Relaxed structures from a DFT study of SiH4 adsorbed on bare IrO2(110)

They can include metastable forms and reference structures, such as a clean host or a free molecule. Learned potentials proposed many of the starting structures, and made any amorphous part.

A slab (4 H, 36 Ir, 72 O and 1 Si atoms), relaxed in RPBE with the first 36 atoms held:
113
Lattice="11.5876 0 0 -4.448 10.6999 0 0 0 26.4394" pbc="T T F"
O 0 0 5.085
O 8.915 1.784 5.085
O 6.243 3.566 5.085
O 3.569 5.35 5.085
O 0.897 7.134 5.085
O -1.776 8.916 5.085
O 2.438 0.76 6.315
Ir 4.457 0.892 6.315
Ir 10.251 0.892 6.315
O 6.477 1.023 6.315
O -0.234 2.543 6.315
Ir 1.785 2.675 6.315
Ir 7.579 2.675 6.315
O 3.804 2.807 6.315
O 8.681 4.327 6.315
Ir -0.888 4.458 6.315
Ir 4.905 4.458 6.315
O 1.132 4.589 6.315
O 6.008 6.109 6.315
Ir 2.233 6.242 6.315
Ir 8.027 6.242 6.315
O -1.542 6.373 6.315
O 3.335 7.893 6.315
Ir -0.439 8.024 6.315
Ir 5.355 8.024 6.315
O 7.373 8.157 6.315
O 0.663 9.677 6.315
Ir -3.112 9.808 6.315
Ir 2.683 9.808 6.315
O 4.701 9.939 6.315
O 0 0 7.544
O 8.915 1.784 7.544
O 6.243 3.566 7.544
O 3.569 5.35 7.544
O 0.897 7.134 7.544
O -1.776 8.916 7.544
O 4.344 0.715 8.275
O 1.688 2.535 8.28
O -1.005 4.285 8.286
O 7.936 6.099 8.28
O 5.243 7.862 8.274
O 2.569 9.639 8.278
O 6.871 1.613 9.464
Ir 3.099 1.741 9.504
Ir 8.889 1.743 9.535
O 4.199 3.397 9.468
Ir 0.409 3.535 9.524
Ir 6.217 3.526 9.533
O 1.513 5.181 9.482
Ir 3.538 5.313 9.53
Ir 9.348 5.303 9.525
O -1.146 6.955 9.489
Ir 0.866 7.095 9.546
Ir 6.663 7.095 9.505
O 7.77 8.746 9.475
Ir -1.797 8.874 9.544
Ir 3.99 8.879 9.512
O 5.095 10.53 9.466
Ir 1.322 10.659 9.513
Ir 7.116 10.658 9.53
O 1.996 0.089 9.591
O -0.68 1.874 9.582
O 8.235 3.657 9.582
O 5.56 5.442 9.584
O 2.885 7.227 9.598
O 0.219 9.007 9.603
O 4.509 0.963 10.749
O 1.843 2.75 10.737
O 8.067 6.316 10.742
O 5.406 8.102 10.747
O -0.904 4.44 10.788
O 2.741 9.893 10.758
O 8.849 1.691 11.533
O 6.189 3.47 11.529
O 3.54 5.274 11.522
O 7.064 10.611 11.525
O 0.837 7.038 11.56
O -1.825 8.853 11.558
Ir 4.391 0.764 12.705
Ir 1.726 2.537 12.674
Ir 7.929 6.13 12.685
Ir 5.267 7.914 12.7
Ir 2.603 9.692 12.72
O 2.371 0.652 12.825
Ir 10.163 0.785 12.79
O 6.402 0.905 12.848
O -0.275 2.418 12.818
Ir 7.505 2.562 12.793
O 3.735 2.675 12.835
O 8.584 4.24 12.835
Ir 4.846 4.331 12.785
O 1.113 4.445 12.806
O 5.932 6.008 12.811
Ir 2.217 6.091 12.777
Ir -0.518 7.92 12.781
Ir -3.237 9.729 12.783
Ir -0.951 4.358 12.9
O -1.663 6.298 12.864
O 3.263 7.788 12.853
O 7.28 8.045 12.864
O 0.604 9.563 12.876
O 4.618 9.825 12.851
O 8.848 1.681 13.975
O 6.169 3.451 13.971
O 3.525 5.229 13.965
O 7.043 10.599 13.971
O 0.734 6.823 14.121
O -1.832 8.896 14.101
H -1.201 3.971 14.44
H -2.247 8.284 14.734
Si -0.106 5.541 14.848
H 0.846 4.75 15.672
H -1.193 6.135 15.68

A slab (36 Ir and 72 O atoms), relaxed in r2SCAN+rVV10 with the first 36 atoms held:
108
Lattice="11.395 0 0 -4.3741 10.5221 0 0 0 26" pbc="T T F"
O 0 0 5
O 8.767 1.754 5
O 6.139 3.507 5
O 3.51 5.261 5
O 0.882 7.015 5
O -1.746 8.768 5
O 2.398 0.747 6.21
Ir 4.383 0.877 6.21
Ir 10.081 0.877 6.21
O 6.369 1.006 6.21
O -0.23 2.501 6.21
Ir 1.755 2.631 6.21
Ir 7.453 2.631 6.21
O 3.741 2.76 6.21
O 8.537 4.255 6.21
Ir -0.873 4.384 6.21
Ir 4.824 4.384 6.21
O 1.113 4.513 6.21
O 5.908 6.008 6.21
Ir 2.196 6.138 6.21
Ir 7.894 6.138 6.21
O -1.516 6.267 6.21
O 3.28 7.762 6.21
Ir -0.432 7.891 6.21
Ir 5.266 7.891 6.21
O 7.251 8.021 6.21
O 0.652 9.516 6.21
Ir -3.06 9.645 6.21
Ir 2.638 9.645 6.21
O 4.623 9.774 6.21
O 0 0 7.419
O 8.767 1.754 7.419
O 6.139 3.507 7.419
O 3.51 5.261 7.419
O 0.882 7.015 7.419
O -1.746 8.768 7.419
O 4.239 0.659 8.123
O 1.61 2.413 8.123
O -1.018 4.166 8.123
O 7.749 5.92 8.123
O 5.121 7.674 8.123
O 2.492 9.427 8.123
O 6.733 1.551 9.271
Ir 3.02 1.679 9.34
O 4.105 3.305 9.271
Ir 0.392 3.433 9.34
O 1.476 5.058 9.271
Ir 9.159 5.187 9.34
O -1.152 6.812 9.271
Ir 6.531 6.94 9.34
O 7.615 8.566 9.271
Ir 3.902 8.694 9.34
O 4.987 10.319 9.271
Ir 1.274 10.448 9.34
O 1.935 0.054 9.45
Ir 8.717 1.678 9.369
Ir 6.088 3.431 9.369
Ir 3.46 5.185 9.369
O 5.446 5.315 9.45
Ir 0.832 6.939 9.369
O 2.818 7.069 9.45
Ir -1.796 8.692 9.369
O 0.19 8.822 9.45
Ir 6.971 10.446 9.369
O -0.693 1.808 9.45
O 8.074 3.562 9.45
O 4.433 0.951 10.557
O 1.805 2.705 10.557
O -0.824 4.457 10.557
O 7.944 6.213 10.557
O 5.316 7.966 10.557
O 2.687 9.719 10.557
O 8.655 1.585 11.32
O 6.027 3.338 11.32
O 3.399 5.092 11.32
O 0.77 6.846 11.32
O -1.858 8.6 11.32
O 6.909 10.353 11.32
O 2.28 0.569 12.516
Ir 4.261 0.693 12.456
O -0.348 2.323 12.516
Ir 1.633 2.446 12.456
O 8.419 4.077 12.516
Ir -0.995 4.2 12.456
O 5.79 5.83 12.516
Ir 7.772 5.954 12.456
O 3.162 7.584 12.516
Ir 5.144 7.707 12.456
O 0.534 9.338 12.516
Ir 2.516 9.461 12.457
Ir 9.96 0.694 12.551
O 6.248 0.824 12.601
Ir 7.332 2.448 12.551
O 3.619 2.577 12.6
Ir 4.703 4.201 12.551
O 0.991 4.331 12.601
Ir 2.075 5.955 12.55
O -1.637 6.085 12.601
Ir -0.553 7.709 12.55
O 7.13 7.838 12.6
Ir -3.182 9.462 12.551
O 4.502 9.592 12.601
O 8.661 1.594 13.712
O 6.033 3.347 13.712
O 3.404 5.101 13.711
O 0.776 6.855 13.711
O -1.852 8.608 13.711
O 6.915 10.362 13.712
